Relaxed crystal structures

Lu2WO6 (P321), relaxed in r2SCAN:
{"group": "P321", "cell": {"a": 8.954, "c": 5.048}, "sites": [["W", "1a", 0, 0, 0], ["W", "2d", "1/3", "2/3", 0.4965], ["Lu", "3e", 0.3771, 0, 0], ["Lu", "3f", 0.7145, 0, 0.5], ["O", "6g", 0.1247, 0.9237, 0.783], ["O", "6g", 0.4109, 0.5424, 0.7134], ["O", "6g", 0.2369, 0.7737, 0.2778]]}

Ca3WO6 (Ia-3), relaxed in r2SCAN:
{"group": "Ia-3", "cell": {"a": 10.307}, "sites": [["W", "8b", 0.25, 0.25, 0.25], ["Ca", "24d", 0.96, 0, 0.25], ["O", "48e", 0.3729, 0.178, 0.3729]]}
